Relaxed surfaces of W4Ni5Pt3 (P2)

Miller indices refer to the conventional cell with roughly a = 4.6 Å, b = 7.9 Å, c = 4.7 Å, beta = 110.7°. A slab's termination, or an adsorbate's site, needn't be the most stable one. Unless it was free, the lattice is the bulk crystal's, which may come from another functional.

A (010) slab (10 Ni, 6 Pt and 8 W atoms), relaxed in r2SCAN with the first 8 atoms held:
24
Lattice="4.6423 0 0 -1.5986 4.3798 0 0 0 29.1591" pbc="T T F"
W 1.522 2.19 12.549
W 0 0 12.571
Pt 2.321 0 13.874
Ni -0.799 2.19 13.895
Ni 0 0 15.274
Pt 1.522 2.19 15.264
W -0.799 2.19 16.532
W 2.321 0 16.625
Pt 1.522 2.19 7.42
Ni 0 0 7.544
W -0.799 2.19 8.623
W 2.321 0 8.733
Ni 0 0 10.011
Ni 1.522 2.19 10.007
Ni 2.321 0 11.223
Pt -0.799 2.19 11.232
Ni 0 0 17.831
Ni 1.522 2.19 17.89
Ni 2.321 0 19.094
Pt -0.799 2.19 19.098
W 0 0 20.457
W 1.522 2.19 20.475
Pt 2.321 0 21.726
Ni -0.799 2.19 21.69

A (001) slab (15 Ni, 9 Pt and 12 W atoms), relaxed in r2SCAN with the first 12 atoms held:
36
Lattice="4.6423 0 0 0 7.8943 0 0 0 25.6895" pbc="T T F"
Ni 2.244 0.666 11.75
W 4.566 2.012 11.75
Pt 2.244 3.326 11.75
Ni 4.566 4.58 11.75
W 2.244 5.923 11.75
Pt 4.566 7.191 11.75
Pt 3.766 0.687 13.94
W 1.445 1.99 13.94
Ni 3.766 3.338 13.94
Ni 1.445 4.619 13.94
W 3.766 5.83 13.94
Ni 1.445 7.181 13.94
Pt 1.469 7.238 7.31
W 1.484 2.022 7.431
Pt 3.815 3.337 7.38
Ni 3.745 0.661 7.471
Ni 1.483 4.596 7.495
W 3.763 5.953 7.491
W 3.011 2.011 9.506
W 0.706 5.859 9.511
Pt 0.706 0.706 9.562
Ni 0.714 3.348 9.575
Ni 3.039 4.647 9.573
Ni 3.018 7.2 9.573
Ni 0.657 0.65 16.134
Pt 0.659 3.292 16.105
Ni 2.976 4.57 16.104
Pt 2.97 7.183 16.127
W 2.993 1.983 16.201
W 0.665 5.9 16.181
Ni 2.221 3.351 18.232
Ni 4.486 4.577 18.242
W 2.191 5.835 18.232
Ni 4.554 7.172 18.23
W 4.508 1.975 18.262
Pt 2.173 0.664 18.39

A (100) slab (15 Ni, 9 Pt and 12 W atoms), relaxed in r2SCAN with the first 12 atoms held:
36
Lattice="4.6624 0 0 0 7.8943 0 0 0 25.6422" pbc="T T F"
Ni 3.071 0.713 11.731
W 0.74 1.972 11.731
Ni 3.071 3.275 11.731
Pt 0.74 4.569 11.731
W 3.071 5.904 11.731
Ni 0.74 7.228 11.731
Pt 4.606 0.704 13.911
W 2.275 2.065 13.911
Ni 4.606 3.315 13.911
Ni 2.275 4.557 13.911
W 4.606 5.882 13.911
Pt 2.275 7.208 13.911
Pt 2.341 4.589 7.347
Ni 4.618 0.663 7.425
W 2.324 1.956 7.449
W 4.659 5.928 7.422
Ni 2.285 7.285 7.407
Ni 0.003 3.269 7.475
W 3.85 2.062 9.493
Ni 1.547 3.308 9.54
W 1.509 5.874 9.483
Pt 1.517 0.7 9.577
Ni 3.868 4.564 9.551
Pt 3.845 7.196 9.571
Ni 1.483 0.715 16.102
W 3.825 1.976 16.136
Ni 1.5 3.269 16.058
Pt 3.828 4.584 16.065
Ni 3.81 7.231 16.116
W 1.51 5.913 16.15
W 0.759 2.044 18.15
Ni 3.032 3.359 18.209
Ni 0.753 4.513 18.171
W 3.049 5.879 18.213
Pt 3.067 0.731 18.29
Pt 0.724 7.171 18.291

A (13-1) slab (25 Ni, 15 Pt and 20 W atoms), relaxed in r2SCAN with the first 12 atoms held:
60
Lattice="5.3336 0 0 -2.6141 13.8965 0 0 0 23.5172" pbc="T T F"
W 1.342 2.689 11.739
Ni 2.684 4.998 11.73
Pt -1.307 7.301 11.711
Ni 1.36 7.295 11.701
W 0.035 9.629 11.727
W 2.702 9.616 11.709
Pt -1.289 11.938 11.717
Ni 1.377 11.95 11.734
Ni 0 0.405 11.787
Pt 2.667 0.4 11.779
W 4.009 2.742 11.816
Ni 0.018 5.02 11.762
Pt 1.386 4.296 7.353
Ni 4.02 4.298 7.432
Pt 2.735 6.651 7.397
Pt -1.271 13.547 7.357
Ni 1.394 13.548 7.429
W -0.004 1.968 7.459
W 2.713 2.023 7.513
Ni 0.051 6.65 7.531
W 1.346 8.908 7.514
Ni 0.017 11.231 7.45
Ni 2.765 11.237 7.474
W -1.242 8.989 7.598
W 4.034 5.833 9.548
W 0.058 12.761 9.505
W 2.73 12.767 9.518
Ni 1.356 1.211 9.572
Pt 4.027 1.184 9.61
Pt 0.033 3.55 9.604
Ni 2.695 3.557 9.609
W 1.381 5.879 9.608
Ni 0.051 8.139 9.62
Ni 2.707 8.159 9.607
Ni -1.279 10.426 9.552
Pt 1.377 10.443 9.554
Pt 1.342 4.166 13.83
Ni -0.003 1.852 13.899
Ni 2.671 1.881 13.948
Ni 4.005 4.14 13.868
W 0.002 6.474 13.936
W 2.684 6.48 13.936
Ni -1.306 8.808 13.927
Pt 1.345 8.787 13.888
Ni 0.028 11.145 13.902
Pt 2.692 11.153 13.882
W 1.374 13.457 13.949
W -1.297 13.491 13.996
W 0.026 3.346 15.949
Ni 1.325 1.053 15.997
W 2.635 3.342 15.963
Ni 1.331 5.685 16.033
Ni 2.699 8.026 16.034
W -1.289 10.34 15.965
W 1.344 10.414 16.008
Ni 0.037 12.638 15.995
Pt 4.005 1.044 16.073
Pt 3.99 5.66 16.105
Ni 2.711 12.657 16.052
Pt 0.006 8.04 16.156
